Relaxed surfaces of IrCs3Sn12 (Fm-3)

Miller indices refer to the conventional cell with roughly a = 13.5 Å. A slab's termination, or an adsorbate's site, needn't be the most stable one. Unless it was free, the lattice is the bulk crystal's, which may come from another functional.

A (110) slab (9 Cs, 3 Ir and 36 Sn atoms), relaxed in r2SCAN+rVV10:
48
Lattice="9.6034 0 0 0 13.5812 0 0 0 31.6955" pbc="T T F"
Sn 0.779 0 8.162
Sn 7.959 1.524 9.253
Sn 7.959 12.057 9.253
Sn 1.169 2.497 9.964
Sn 1.169 11.084 9.964
Sn 2.937 0 10.395
Cs 4.906 3.404 10.835
Cs 4.906 10.177 10.835
Ir 0.101 0 11.081
Sn 6.854 0 11.735
Cs 0.048 6.791 11.843
Sn 8.632 2.497 12.14
Sn 8.632 11.084 12.14
Sn 1.881 1.533 12.859
Sn 1.881 12.048 12.859
Sn 5.479 6.791 13.026
Sn 9.029 0 13.931
Sn 3.097 5.177 14.074
Sn 3.097 8.404 14.074
Sn 5.872 4.201 14.766
Sn 5.872 9.38 14.766
Sn 7.59 6.791 15.222
Cs 4.802 0 15.848
Cs 0 3.366 15.848
Ir 4.802 6.791 15.848
Cs 0 10.215 15.848
Sn 2.014 6.791 16.473
Sn 3.731 4.201 16.93
Sn 3.731 9.38 16.93
Sn 6.506 5.177 17.622
Sn 6.506 8.404 17.622
Sn 0.575 0 17.764
Sn 4.124 6.791 18.669
Sn 7.722 1.533 18.836
Sn 7.722 12.048 18.836
Sn 0.971 2.497 19.555
Sn 0.971 11.084 19.555
Cs 9.555 6.791 19.852
Sn 2.749 0 19.961
Ir 9.502 0 20.614
Cs 4.697 3.404 20.86
Cs 4.697 10.177 20.86
Sn 6.666 0 21.301
Sn 8.434 2.497 21.732
Sn 8.434 11.084 21.732
Sn 1.644 1.524 22.443
Sn 1.644 12.057 22.443
Sn 8.824 0 23.533

A (111) slab (12 Cs, 4 Ir and 48 Sn atoms), relaxed in r2SCAN+rVV10 with the first 30 atoms held:
64
Lattice="9.6034 0 0 0 16.6335 0 0 0 32.0623" pbc="T T F"
Sn 6.747 0.397 12.672
Sn 1.772 2.275 12.672
Sn 5.886 5.645 12.672
Sn 1.946 8.714 12.672
Sn 6.574 10.592 12.672
Sn 1.084 13.962 12.672
Cs 0 5.545 14.071
Cs 4.802 13.861 14.071
Sn 8.916 1.649 14.443
Sn 3.718 6.897 14.443
Sn 6.574 8.088 14.443
Sn 4.114 9.966 14.443
Sn 8.519 15.213 14.443
Sn 1.772 16.405 14.443
Cs 4.802 2.772 16.031
Cs 0 11.089 16.031
Sn 0.688 3.896 17.62
Sn 7.831 5.773 17.62
Sn 1.084 6.965 17.62
Sn 5.489 12.212 17.62
Sn 3.03 14.09 17.62
Sn 5.886 15.281 17.62
Cs 0 0 17.991
Cs 4.802 8.317 17.991
Sn 7.831 3.27 19.39
Sn 2.856 5.147 19.39
Sn 8.519 8.216 19.39
Sn 3.03 11.586 19.39
Sn 7.658 13.464 19.39
Sn 3.718 16.533 19.39
Cs 9.597 5.518 9.222
Sn 7.85 0.239 9.748
Sn 5.477 6.668 9.747
Sn 5.87 9.717 9.736
Sn 1.073 1.417 9.765
Sn 3.044 8.527 9.752
Sn 0.69 15.019 9.751
Cs 4.799 2.709 10.004
Cs 0.001 11.152 9.956
Sn 3.722 10.978 11.531
Sn 7.838 14.377 11.54
Sn 2.854 16.227 11.54
Sn 8.505 2.65 11.573
Sn 3.056 6.034 11.563
Sn 7.633 7.95 11.56
Ir 0.002 0.022 12.103
Ir 4.799 8.295 12.082
Ir 0.003 5.566 19.98
Ir 4.8 13.84 19.96
Sn 1.079 2.883 20.531
Sn 6.772 5.912 20.503
Sn 1.746 7.827 20.499
Sn 5.9 11.211 20.489
Sn 1.947 14.268 20.522
Sn 6.567 16.117 20.523
Cs 4.801 2.709 22.106
Cs 0.003 11.153 22.058
Sn 8.535 4.144 22.327
Sn 1.758 5.334 22.31
Sn 8.928 7.193 22.315
Sn 3.729 12.444 22.298
Sn 6.555 13.623 22.315
Sn 4.111 15.476 22.311
Cs 4.808 8.343 22.84

A (100) slab (6 Cs, 2 Ir and 24 Sn atoms), relaxed in r2SCAN+rVV10:
32
Lattice="9.6034 0 0 0 9.6034 0 0 0 29.9612" pbc="T T F"
Cs 4.802 0 8.191
Sn 5.977 3.752 9.037
Sn 3.627 5.852 9.037
Sn 2.954 3.065 9.979
Sn 6.65 6.539 9.979
Sn 5.558 2 11.495
Sn 7.809 4.154 11.47
Ir 4.802 4.802 11.48
Sn 1.794 5.449 11.47
Sn 4.046 7.603 11.495
Cs 0 0 12.226
Sn 2.978 3.05 12.984
Sn 6.626 6.553 12.984
Sn 5.955 3.734 13.923
Sn 3.649 5.869 13.923
Cs 4.802 0 14.891
Cs 0 4.802 15.071
Sn 8.45 1.067 16.038
Sn 1.153 8.536 16.038
Sn 1.824 1.752 16.977
Sn 7.78 7.852 16.977
Cs 4.802 4.802 17.735
Ir 0 0 18.481
Sn 6.596 0.648 18.491
Sn 8.848 2.801 18.466
Sn 0.756 6.802 18.466
Sn 3.007 8.956 18.491
Sn 1.848 1.737 19.982
Sn 7.755 7.866 19.982
Sn 8.428 1.05 20.924
Sn 1.175 8.553 20.924
Cs 0 4.802 21.77

A (111) slab (6 Cs, 2 Ir and 24 Sn atoms), relaxed in r2SCAN+rVV10 with the first 12 atoms held:
32
Lattice="9.6034 0 0 -4.8017 8.3168 0 0 0 30.4737" pbc="T T F"
Cs 4.802 2.772 12.482
Sn -1.084 4.124 12.854
Sn 1.772 5.316 12.854
Sn -0.688 7.193 12.854
Cs 0 0 14.443
Sn 5.489 1.123 16.031
Sn 3.03 3.001 16.031
Sn 5.886 4.192 16.031
Cs 0 5.545 16.403
Sn 3.03 0.497 17.802
Sn 7.658 2.375 17.802
Sn 3.718 5.444 17.802
Sn 0.667 3.902 8.214
Sn -1.756 5.788 8.214
Sn 1.089 6.943 8.214
Cs 0 0 8.265
Sn -1.796 3.28 9.981
Sn 2.86 5.121 9.981
Sn -1.063 8.233 9.981
Ir 0 5.545 10.569
Sn 1.067 2.844 11.099
Sn -2.872 5.971 11.099
Sn 1.805 7.819 11.099
Ir 4.802 2.772 18.449
Sn 5.898 0.139 18.922
Sn 1.973 3.139 18.922
Sn 6.534 5.038 18.922
Cs 0 0 20.393
Sn 3.729 1.358 20.752
Sn 6.562 2.551 20.752
Sn 4.113 4.408 20.752
Cs 0 5.545 21.216

A (221) slab (15 Cs, 5 Ir and 60 Sn atoms), relaxed in r2SCAN+rVV10 with the first 44 atoms held:
80
Lattice="9.6034 0 0 0 28.8102 0 0 0 30.8196" pbc="T T F"
Sn 7.658 10.975 12.498
Sn 8.519 1.2 12.74
Sn 0.688 18.255 12.717
Sn 5.886 8.48 12.959
Sn 1.772 2.346 13.064
Ir 4.802 11.204 13.146
Cs 0 25.609 13.146
Sn 7.831 20.062 13.228
Sn 3.718 13.928 13.333
Sn 8.916 4.153 13.575
Sn 1.084 21.208 13.552
Sn 1.946 11.433 13.795
Cs 0 8.003 14.278
Sn 6.574 13.24 14.306
Sn 7.831 17.171 14.25
Cs 4.802 22.408 14.278
Sn 2.856 18.978 14.761
Sn 3.718 9.203 15.004
Sn 5.489 26.258 14.981
Sn 1.084 16.483 15.223
Sn 6.574 10.349 15.328
Cs 4.802 4.802 15.41
Ir 0 19.207 15.41
Sn 3.03 28.065 15.492
Sn 8.519 21.931 15.597
Sn 5.886 0.401 15.816
Sn 4.114 12.156 15.839
Sn 6.747 19.436 16.058
Cs 0 1.601 16.542
Cs 4.802 16.006 16.542
Sn 3.03 25.173 16.514
Sn 1.772 21.243 16.569
Sn 7.658 26.98 17.025
Sn 0.688 5.45 17.244
Sn 8.519 17.206 17.267
Sn 5.886 24.486 17.486
Sn 1.772 18.352 17.591
Cs 0 12.805 17.673
Ir 4.802 27.21 17.673
Sn 7.831 7.257 17.755
Sn 3.718 1.123 17.86
Sn 1.084 8.403 18.079
Sn 8.916 20.159 18.103
Sn 1.946 27.439 18.322
Sn 0.639 2.13 8.113
Sn 7.793 3.92 8.65
Sn 1.01 5.083 8.964
Cs 4.769 6.276 9.608
Cs 0.007 9.113 9.597
Sn 7.833 1.073 9.687
Sn 2.81 2.911 10.19
Sn 5.501 10.249 10.429
Sn 1.06 0.442 10.651
Ir 9.575 3.155 10.861
Sn 3.069 12.063 10.946
Sn 8.455 5.809 11.075
Sn 5.891 13.191 11.262
Sn 6.719 3.358 11.526
Cs 4.809 17.371 11.839
Cs 0.002 14.434 11.93
Sn 1.735 5.209 12.012
Sn 3.079 9.149 12.004
Cs 4.78 28.74 11.953
Sn 6.57 0.445 18.838
Sn 7.83 4.415 18.796
Cs 4.81 9.662 18.979
Cs 9.602 24.01 19.12
Sn 2.869 6.229 19.282
Sn 3.732 25.222 19.55
Sn 1.079 3.771 19.756
Ir 0.008 6.519 19.912
Sn 6.549 26.369 19.871
Sn 8.543 9.242 20.134
Sn 4.116 28.162 20.377
Sn 6.771 6.753 20.602
Sn 1.76 8.587 21.104
Cs 4.802 3.218 21.319
Sn 8.541 4.594 21.83
Sn 1.768 5.738 22.129
Sn 8.942 7.579 22.657

A (331) slab (12 Cs, 4 Ir and 48 Sn atoms), relaxed in r2SCAN+rVV10 with the first 35 atoms held:
64
Lattice="9.6034 0 0 4.8017 20.9301 0 0 0 31.2871" pbc="T T F"
Sn 5.886 12.105 12.456
Cs 4.802 16.524 12.528
Sn 8.519 0.013 12.6
Sn 3.03 8.015 12.713
Sn 1.772 1.117 13.046
Cs 9.603 13.219 13.307
Sn 7.658 9.756 13.416
Sn 5.886 7.227 13.605
Sn 8.916 2.858 13.75
Ir 4.802 9.914 14.086
Sn 10.291 16.97 14.421
Sn 3.718 12.602 14.566
Sn 11.549 10.072 14.755
Cs 9.603 6.61 14.865
Sn 7.831 18.711 15.125
Sn 6.574 11.813 15.459
Cs 4.802 3.305 15.644
Sn 10.688 19.816 15.571
Sn 3.718 7.724 15.716
Sn 7.831 15.726 15.829
Sn 6.574 8.828 16.162
Cs 0 0 16.422
Sn 12.459 17.468 16.532
Sn 10.688 14.938 16.721
Sn 4.114 10.569 16.866
Ir 9.603 17.625 17.201
Sn 10.291 3.751 17.537
Sn 8.519 20.313 17.682
Sn 6.747 17.783 17.871
Cs 4.802 14.321 17.98
Sn 7.831 5.492 18.241
Sn 11.375 19.524 18.574
Sn 10.688 6.597 18.687
Cs 9.603 11.016 18.759
Sn 8.519 15.435 18.832
Sn 0.645 1.444 8.11
Sn 7.801 3.17 8.835
Sn 1.02 4.288 9.274
Sn 7.834 0.221 9.558
Cs 4.772 5.424 10.037
Sn 2.815 1.994 10.257
Cs 9.572 8.254 10.306
Sn 5.862 20.413 10.453
Ir 9.579 2.158 10.951
Sn 5.479 9.268 11.289
Sn 8.465 4.782 11.441
Sn 6.721 2.296 11.626
Cs 9.584 19.778 11.657
Sn 3.056 11.014 11.991
Sn 1.745 4.079 12.31
Sn 7.829 2.543 18.963
Sn 11.355 16.524 19.292
Sn 2.87 4.291 19.643
Cs 4.812 7.751 19.719
Sn 1.081 1.788 19.847
Sn 8.922 18.26 19.991
Ir 9.613 4.5 20.297
Sn 8.543 7.179 20.819
Sn 6.772 4.654 21.01
Cs 4.805 1.103 21.368
Sn 1.762 6.418 21.711
Sn 8.544 2.362 21.993
Sn 1.768 3.468 22.416
Sn 8.943 5.232 23.144

A (513) slab (15 Cs, 5 Ir and 60 Sn atoms), relaxed in r2SCAN+rVV10 with the first 43 atoms held:
80
Lattice="16.6335 0 0 -2.7723 16.4009 0 0 0 31.3533" pbc="T T F"
Sn -0.397 14.093 12.509
Sn 9.737 10.585 12.615
Sn 10.86 4.245 12.781
Sn 6.668 10.933 12.805
Cs 2.772 11.715 12.807
Ir 2.772 0.469 13.381
Cs 0 5.623 13.955
Sn 12.738 6.405 13.957
Sn 8.546 13.094 13.981
Sn 9.669 6.753 14.147
Sn 3.169 3.246 14.253
Sn 13.364 3.398 14.336
Sn 5.444 1.152 14.393
Cs 13.861 10.778 14.529
Sn 0.497 1.756 14.721
Sn 8.417 4.002 14.665
Sn 10.692 1.909 14.804
Sn 1.42 14.802 14.911
Sn 2.543 8.462 15.077
Sn -1.649 15.151 15.1
Cs 11.089 15.932 15.103
Ir 11.089 4.686 15.677
Sn 3.001 0.91 16.276
Cs 8.317 9.841 16.251
Sn 4.421 10.622 16.253
Sn 1.352 10.97 16.442
Sn 11.486 7.463 16.549
Sn 5.047 7.616 16.632
Sn 13.761 5.37 16.688
Cs 5.545 14.995 16.824
Sn 8.814 5.974 17.017
Sn 0.1 8.22 16.961
Sn 2.375 6.126 17.1
Sn 12.509 2.619 17.206
Sn 9.44 2.967 17.396
Cs 5.545 3.749 17.398
Sn 10.86 12.679 17.373
Ir 2.772 8.903 17.972
Cs 0 14.058 18.546
Sn 12.738 14.84 18.549
Sn 11.318 5.127 18.572
Sn 9.669 15.188 18.738
Sn 3.169 11.68 18.845
Sn 8.006 12.05 8.17
Cs 13.649 13.829 9.2
Sn 9.838 14.272 9.322
Sn 6.812 14.578 9.533
Sn 10.546 11.275 9.751
Sn 5.617 11.833 10.067
Sn 7.926 9.769 10.218
Sn 2.534 0.054 10.485
Ir 8.279 12.586 11.106
Cs 8.372 1.433 11.388
Sn 4.41 2.188 11.649
Sn 1.362 2.548 11.84
Sn 8.663 15.387 11.943
Sn 2.279 15.575 12.03
Sn 10.949 13.336 12.078
Sn 6.012 13.907 12.441
Sn -2.681 16.2 12.375
Cs 5.995 6.927 12.753
Cs -0.406 2.491 18.492
Sn 13.385 11.864 18.941
Sn 5.424 9.614 18.977
Sn 0.509 10.195 19.331
Sn 8.423 12.424 19.264
Sn 10.746 10.394 19.394
Sn 4.186 6.84 19.516
Sn 1.154 7.186 19.716
Cs 13.859 7.946 19.848
Ir 11.076 13.138 20.269
Cs 8.4 7.585 20.544
Sn 3.023 9.33 20.892
Sn 11.443 15.959 21.142
Sn 13.729 13.886 21.304
Sn 8.807 14.463 21.592
Sn 12.509 11.127 21.841
Sn 9.462 11.451 22.012
Cs 5.605 12.206 22.051
Sn 11.297 13.645 23.194

A (513) slab (24 Cs, 8 Ir and 96 Sn atoms), relaxed in r2SCAN+rVV10 with the first 47 atoms held:
128
Lattice="16.6335 0 0 -2.7723 16.4009 0 0 0 38.2402" pbc="T T F"
Sn 3.001 0.91 16.276
Cs 8.317 9.841 16.251
Sn 4.421 10.622 16.253
Sn 1.352 10.97 16.442
Sn 11.486 7.463 16.549
Sn 5.047 7.616 16.632
Sn 13.761 5.37 16.688
Cs 5.545 14.995 16.824
Sn 8.814 5.974 17.017
Sn 0.1 8.22 16.961
Sn 2.375 6.126 17.1
Sn 12.509 2.619 17.206
Sn 9.44 2.967 17.396
Cs 5.545 3.749 17.398
Sn 10.86 12.679 17.373
Ir 2.772 8.903 17.972
Cs 0 14.058 18.546
Sn 12.738 14.84 18.549
Sn 11.318 5.127 18.572
Sn 9.669 15.188 18.738
Sn 3.169 11.68 18.845
Sn 13.364 11.833 18.928
Sn 5.444 9.587 18.984
Cs 0 2.812 19.12
Sn 0.497 10.191 19.313
Sn 8.417 12.437 19.256
Sn 10.692 10.344 19.396
Sn 4.192 6.836 19.502
Sn 5.316 0.496 19.668
Sn 1.123 7.184 19.692
Cs 13.861 7.966 19.694
Ir 11.089 13.121 20.268
Cs 11.089 1.874 20.842
Sn 7.193 2.656 20.844
Sn 3.001 9.345 20.868
Sn 4.124 3.004 21.034
Sn 11.486 15.898 21.14
Sn 5.047 16.05 21.223
Sn 13.761 13.804 21.279
Cs 8.317 7.029 21.416
Sn 2.873 0.253 21.552
Sn 8.814 14.409 21.608
Sn 2.375 14.561 21.691
Sn 12.509 11.054 21.798
Sn 13.632 4.713 21.964
Sn 9.44 11.402 21.987
Cs 5.545 12.184 21.99
Sn 8.314 11.63 8.341
Cs 13.824 13.761 9.366
Sn 10.008 13.984 9.448
Sn 6.964 14.236 9.562
Sn 10.83 10.99 10.024
Sn 5.876 11.443 10.139
Sn 2.741 0.14 10.51
Sn 8.26 9.424 10.455
Ir 8.462 12.328 11.227
Cs 8.534 1.272 11.371
Sn 4.628 2.219 11.71
Sn 1.576 2.645 11.822
Sn 8.709 15.191 11.963
Sn 2.424 15.583 12.129
Sn 11.062 13.186 12.239
Sn 6.107 13.666 12.427
Sn -2.551 16.323 12.355
Sn -0.303 14.162 12.549
Cs 2.816 11.647 12.625
Sn 10.805 4.327 12.77
Cs 5.921 6.638 12.816
Sn 9.96 10.38 12.839
Sn 6.843 10.676 12.902
Ir 2.891 0.51 13.404
Cs -0.044 5.661 13.771
Sn 12.693 6.459 13.939
Sn 9.68 6.817 14.126
Sn 8.603 13.003 14.063
Sn 3.307 3.283 14.245
Sn 13.317 3.438 14.322
Sn 5.561 1.12 14.453
Sn 0.579 1.845 14.671
Sn 8.419 3.998 14.672
Sn 10.662 1.919 14.803
Cs 13.511 10.95 14.845
Sn 1.46 14.775 14.956
Cs 11.11 15.976 14.995
Sn 2.542 8.463 15.095
Sn -1.62 15.196 15.083
Ir 11.081 4.696 15.69
Ir 5.538 0.929 22.601
Cs 2.755 6.083 23.087
Sn -1.159 6.886 23.13
Sn 11.313 13.555 23.15
Sn 12.427 7.218 23.32
Cs 0.309 11.126 23.268
Sn 5.943 3.706 23.455
Sn 8.189 1.617 23.587
Sn -0.52 3.849 23.561
Sn 3.289 2.181 23.893
Sn 11.2 4.445 23.87
Sn 13.455 2.345 24.04
Sn 4.156 15.223 24.136
Sn 5.276 9.001 24.184
Sn 1.144 15.571 24.322
Cs -2.762 16.334 24.374
Ir 13.855 5.129 24.902
Cs 7.95 15.311 25.347
Sn 7.007 11.238 25.441
Sn 5.785 1.315 25.496
Cs 10.978 10.326 25.547
Sn 3.928 11.596 25.467
Sn 14.214 7.914 25.706
Sn -0.154 5.848 25.87
Sn 7.726 8.218 25.867
Sn 2.759 8.774 25.954
Sn 11.585 6.409 26.211
Sn 5.124 6.72 26.201
Sn 15.25 3.046 26.452
Sn 12.227 3.38 26.641
Cs 8.277 4.3 26.73
Ir 5.345 9.512 27.06
Cs 2.812 3.858 27.394
Sn 14.082 5.524 27.797
Sn 5.581 12.393 27.915
Sn 7.918 10.307 28.203
Sn 2.99 10.862 28.244
Sn 6.759 7.502 28.691
Sn 3.713 7.808 28.722
Cs -0.104 8.539 28.868
Sn 5.421 10.066 29.961

A (211) slab (12 Cs, 4 Ir and 48 Sn atoms), relaxed in r2SCAN+rVV10 with the first 30 atoms held:
64
Lattice="9.6034 0 0 0 23.5234 0 0 0 30.2413" pbc="T T F"
Sn 8.916 2.332 12.611
Sn 1.772 0.562 13.237
Sn 7.658 15.121 13.337
Sn 6.574 18.014 13.506
Sn 8.519 22.962 13.634
Cs 4.802 3.921 13.735
Cs 4.802 9.801 13.735
Ir 4.802 15.682 13.735
Cs 4.802 21.563 13.735
Sn 1.084 8.403 13.835
Sn 3.03 13.35 13.963
Sn 1.946 16.244 14.132
Sn 7.831 7.28 14.232
Sn 0.688 5.509 14.858
Sn 8.519 10.173 15.087
Sn 5.886 13.35 15.155
Sn 4.114 18.014 15.383
Sn 6.574 16.244 16.009
Sn 2.856 7.28 16.11
Sn 1.772 10.173 16.278
Sn 3.718 15.121 16.406
Cs 0 1.96 16.507
Ir 0 7.841 16.507
Cs 0 13.722 16.507
Cs 0 19.603 16.507
Sn 5.886 0.562 16.607
Sn 7.831 5.509 16.736
Sn 6.747 8.403 16.904
Sn 3.03 22.962 17.004
Sn 5.489 21.191 17.63
Cs 4.778 1.804 8.085
Sn 1.036 0.624 8.277
Sn 7.826 23.017 8.663
Sn 0.65 21.261 9.254
Sn 8.512 2.415 9.57
Sn 2.828 22.983 10.55
Sn 1.748 2.384 10.748
Cs 9.602 17.711 10.725
Ir 9.589 0.051 10.948
Sn 5.885 16.22 11.047
Sn 7.808 21.232 11.158
Sn 6.738 0.586 11.36
Sn 3.04 15.126 11.442
Cs 0.006 12.095 11.862
Sn 5.476 13.352 12.065
Sn 3.716 18.014 12.299
Sn 1.061 21.21 12.344
Sn 3.741 2.314 17.898
Sn 1.085 5.509 17.942
Sn 8.93 10.172 18.176
Cs 4.795 11.428 18.38
Sn 1.761 8.397 18.799
Sn 7.667 22.938 18.881
Sn 6.597 2.291 19.083
Sn 8.52 7.304 19.194
Ir 4.816 23.473 19.293
Cs 4.803 5.812 19.517
Sn 3.054 21.139 19.494
Sn 1.974 0.54 19.691
Sn 5.893 21.108 20.671
Sn 4.152 2.262 20.987
Sn 6.579 0.506 21.578
Sn 3.766 22.899 21.964
Cs 0.024 21.72 22.157

A (513) slab (15 Cs, 5 Ir and 60 Sn atoms), relaxed in r2SCAN+rVV10 with the first 43 atoms held:
80
Lattice="16.6335 0 0 -2.7723 16.4009 0 0 0 31.3533" pbc="T T F"
Sn -0.397 14.093 12.509
Sn 9.737 10.585 12.615
Sn 10.86 4.245 12.781
Sn 6.668 10.933 12.805
Cs 2.772 11.715 12.807
Ir 2.772 0.469 13.381
Cs 0 5.623 13.955
Sn 12.738 6.405 13.957
Sn 8.546 13.094 13.981
Sn 9.669 6.753 14.147
Sn 3.169 3.246 14.253
Sn 13.364 3.398 14.336
Sn 5.444 1.152 14.393
Cs 13.861 10.778 14.529
Sn 0.497 1.756 14.721
Sn 8.417 4.002 14.665
Sn 10.692 1.909 14.804
Sn 1.42 14.802 14.911
Sn 2.543 8.462 15.077
Sn -1.649 15.151 15.1
Cs 11.089 15.932 15.103
Ir 11.089 4.686 15.677
Sn 3.001 0.91 16.276
Cs 8.317 9.841 16.251
Sn 4.421 10.622 16.253
Sn 1.352 10.97 16.442
Sn 11.486 7.463 16.549
Sn 5.047 7.616 16.632
Sn 13.761 5.37 16.688
Cs 5.545 14.995 16.824
Sn 8.814 5.974 17.017
Sn 0.1 8.22 16.961
Sn 2.375 6.126 17.1
Sn 12.509 2.619 17.206
Sn 9.44 2.967 17.396
Cs 5.545 3.749 17.398
Sn 10.86 12.679 17.373
Ir 2.772 8.903 17.972
Cs 0 14.058 18.546
Sn 12.738 14.84 18.549
Sn 11.318 5.127 18.572
Sn 9.669 15.188 18.738
Sn 3.169 11.68 18.845
Sn 8.195 12.075 8.187
Sn 10.132 14.272 9.369
Sn 7.028 14.575 9.522
Sn 10.695 11.336 9.791
Sn 5.694 11.853 10.053
Sn 7.931 9.807 10.218
Cs 11.089 7.536 10.387
Sn 2.484 0.007 10.456
Ir 8.364 12.556 11.118
Cs 8.34 1.297 11.414
Sn 4.383 2.17 11.638
Sn 1.34 2.513 11.843
Sn 8.805 15.346 11.936
Sn 2.25 15.576 12.029
Sn 11.094 13.317 12.112
Sn -2.699 16.152 12.346
Sn 6.066 13.887 12.398
Cs 5.827 6.918 12.82
Cs -0.243 2.517 18.443
Sn 5.418 9.665 18.983
Sn 13.358 11.887 18.964
Sn 0.528 10.191 19.33
Sn 8.323 12.445 19.254
Sn 10.667 10.441 19.405
Sn 4.194 6.87 19.513
Sn 1.164 7.196 19.721
Cs 13.878 8.052 19.846
Ir 11.033 13.174 20.265
Cs 8.23 7.752 20.638
Cs 11.113 1.812 20.88
Sn 3.049 9.37 20.914
Sn 11.453 15.924 21.153
Sn 13.701 13.887 21.317
Sn 8.702 14.41 21.583
Sn 12.406 11.156 21.853
Sn 9.301 11.487 21.997
Sn 11.199 13.646 23.196

A (513) slab (24 Cs, 8 Ir and 96 Sn atoms), relaxed in r2SCAN+rVV10 with the first 47 atoms held:
128
Lattice="16.6335 0 0 -2.7723 16.4009 0 0 0 38.2402" pbc="T T F"
Sn 3.001 0.91 16.276
Cs 8.317 9.841 16.251
Sn 4.421 10.622 16.253
Sn 1.352 10.97 16.442
Sn 11.486 7.463 16.549
Sn 5.047 7.616 16.632
Sn 13.761 5.37 16.688
Cs 5.545 14.995 16.824
Sn 8.814 5.974 17.017
Sn 0.1 8.22 16.961
Sn 2.375 6.126 17.1
Sn 12.509 2.619 17.206
Sn 9.44 2.967 17.396
Cs 5.545 3.749 17.398
Sn 10.86 12.679 17.373
Ir 2.772 8.903 17.972
Cs 0 14.058 18.546
Sn 12.738 14.84 18.549
Sn 11.318 5.127 18.572
Sn 9.669 15.188 18.738
Sn 3.169 11.68 18.845
Sn 13.364 11.833 18.928
Sn 5.444 9.587 18.984
Cs 0 2.812 19.12
Sn 0.497 10.191 19.313
Sn 8.417 12.437 19.256
Sn 10.692 10.344 19.396
Sn 4.192 6.836 19.502
Sn 5.316 0.496 19.668
Sn 1.123 7.184 19.692
Cs 13.861 7.966 19.694
Ir 11.089 13.121 20.268
Cs 11.089 1.874 20.842
Sn 7.193 2.656 20.844
Sn 3.001 9.345 20.868
Sn 4.124 3.004 21.034
Sn 11.486 15.898 21.14
Sn 5.047 16.05 21.223
Sn 13.761 13.804 21.279
Cs 8.317 7.029 21.416
Sn 2.873 0.253 21.552
Sn 8.814 14.409 21.608
Sn 2.375 14.561 21.691
Sn 12.509 11.054 21.798
Sn 13.632 4.713 21.964
Sn 9.44 11.402 21.987
Cs 5.545 12.184 21.99
Sn 8.447 11.652 8.348
Sn 10.311 13.99 9.457
Sn 7.165 14.191 9.514
Sn 10.959 11.099 10.056
Sn 5.892 11.434 10.117
Cs 11.337 7.284 10.338
Sn 2.663 0.031 10.493
Sn 8.186 9.478 10.476
Ir 8.534 12.283 11.219
Cs 8.502 1.069 11.43
Sn 4.603 2.166 11.724
Sn 1.544 2.542 11.823
Sn 8.892 15.125 11.904
Sn 2.356 15.555 12.143
Sn 11.24 13.206 12.227
Sn -2.603 16.192 12.305
Sn 6.159 13.579 12.357
Sn -0.378 14.103 12.523
Cs 2.777 11.666 12.582
Sn 10.772 4.214 12.816
Cs 5.831 6.576 12.846
Sn 9.98 10.417 12.848
Sn 6.784 10.649 12.892
Ir 2.877 0.477 13.427
Cs 0.019 5.58 13.823
Sn 12.705 6.396 13.979
Sn 8.653 12.96 14.021
Sn 9.656 6.759 14.143
Sn 3.309 3.244 14.255
Sn 13.327 3.386 14.33
Sn 5.549 1.12 14.474
Sn 0.564 1.771 14.655
Sn 8.381 3.941 14.685
Sn 10.647 1.87 14.816
Cs 13.656 11.17 14.805
Sn 1.435 14.771 14.968
Cs 11.122 15.947 15.015
Sn 2.542 8.466 15.094
Sn -1.638 15.163 15.067
Ir 11.073 4.677 15.672
Ir 5.545 0.946 22.622
Cs 2.749 6.097 23.077
Sn -1.143 6.907 23.133
Sn 11.315 13.556 23.148
Sn 12.456 7.229 23.335
Cs 0.22 10.887 23.329
Sn 5.957 3.745 23.455
Sn -0.513 3.884 23.534
Sn 8.218 1.666 23.581
Sn 3.282 2.232 23.899
Sn 11.216 4.454 23.868
Sn 13.451 2.369 24.016
Sn 4.185 15.281 24.108
Sn 5.305 9.001 24.166
Sn 1.132 15.634 24.283
Cs 13.831 16.39 24.346
Ir 13.879 5.15 24.87
Cs 8.066 15.388 25.314
Sn 7.128 11.224 25.405
Sn 5.805 1.411 25.472
Sn 3.98 11.454 25.487
Cs 11.117 10.346 25.592
Sn 14.303 7.966 25.749
Sn 7.797 8.286 25.815
Sn -0.113 5.942 25.864
Sn 2.716 8.679 25.988
Sn 11.665 6.442 26.225
Sn 5.115 6.761 26.187
Sn 15.282 3.12 26.421
Sn 12.267 3.427 26.627
Cs 8.342 4.404 26.716
Ir 5.404 9.504 27.049
Cs 2.721 4.001 27.451
Sn 14.175 5.623 27.807
Cs 2.632 14.491 27.761
Sn 5.74 12.261 27.93
Sn 8.04 10.295 28.171
Sn 2.99 10.662 28.296
Sn 6.796 7.534 28.668
Sn 3.665 7.771 28.738
Sn 5.492 9.994 29.97
